Relaxed crystal structures

LiCaGaF6 (P-31c), relaxed in r2SCAN:
{"group": "P-31c", "cell": {"a": 5.065, "c": 9.768}, "sites": [["Li", "2c", "1/3", "2/3", 0.25], ["Ca", "2b", 0, 0, 0], ["Ga", "2d", "2/3", "1/3", 0.25], ["F", "12i", 0.3666, 0.0169, 0.1407]]}

LiCaCl3 (R3c), relaxed in r2SCAN:
{"group": "R3c", "cell": {"a": 6.667, "c": 18.2}, "sites": [["Li", "6a", 0, 0, 0.305], ["Ca", "6a", 0, 0, 0.0051], ["Cl", "18b", 0.0105, 0.3698, 0.0718]]}

LiCaCl3 (C2/m), relaxed in r2SCAN:
{"group": "C2/m", "cell": {"a": 16.423, "b": 4.101, "c": 7.643, "beta": 102.65}, "sites": [["Li", "4i", 0.0841, 0, 0.7937], ["Ca", "4i", 0.3464, 0, 0.6916], ["Cl", "4i", 0.1685, 0, 0.0885], ["Cl", "4i", 0.4877, 0, 0.2486], ["Cl", "4i", 0.8294, 0, 0.434]]}

LiCaCl3 (C2/c), relaxed in r2SCAN:
{"group": "C2/c", "cell": {"a": 12.549, "b": 11.656, "c": 6.99, "beta": 100.71}, "sites": [["Ca", "4e", 0, 0.9055, 0.25], ["Ca", "4e", 0, 0.2847, 0.25], ["Li", "8f", 0.3148, 0.0861, 0.1984], ["Cl", "8f", 0.1134, 0.0902, 0.1284], ["Cl", "8f", 0.3776, 0.2493, 0.3882], ["Cl", "8f", 0.3625, 0.0767, 0.89]]}

Li2CaMgCl6 (C2/c), relaxed in r2SCAN:
{"group": "C2/c", "cell": {"a": 12.698, "b": 11.248, "c": 6.637, "beta": 99.74}, "sites": [["Mg", "4e", 0, 0.9106, 0.25], ["Ca", "4e", 0, 0.2807, 0.25], ["Li", "8f", 0.3068, 0.0933, 0.197], ["Cl", "8f", 0.107, 0.0798, 0.1133], ["Cl", "8f", 0.3822, 0.265, 0.3732], ["Cl", "8f", 0.3613, 0.0758, 0.8845]]}

Li2CaMgCl6 (R3), relaxed in r2SCAN:
{"group": "R3", "cell": {"a": 6.479, "c": 17.857}, "sites": [["Ca", "3a", 0, 0, 0], ["Mg", "3a", 0, 0, 0.4959], ["Li", "3a", 0, 0, 0.2999], ["Li", "3a", 0, 0, 0.8036], ["Cl", "9b", 0.021, 0.3747, 0.0726], ["Cl", "9b", 0.6617, 0.9894, 0.567]]}

Li2CaMgCl6 (C2/m), relaxed in r2SCAN:
{"group": "C2/m", "cell": {"a": 6.335, "b": 11.059, "c": 6.691, "beta": 107.51}, "sites": [["Mg", "2b", 0, 0.5, 0], ["Li", "4g", 0, 0.1646, 0], ["Ca", "2c", 0, 0, 0.5], ["Cl", "4i", 0.241, 0, 0.2241], ["Cl", "8j", 0.2367, 0.3401, 0.2202]]}
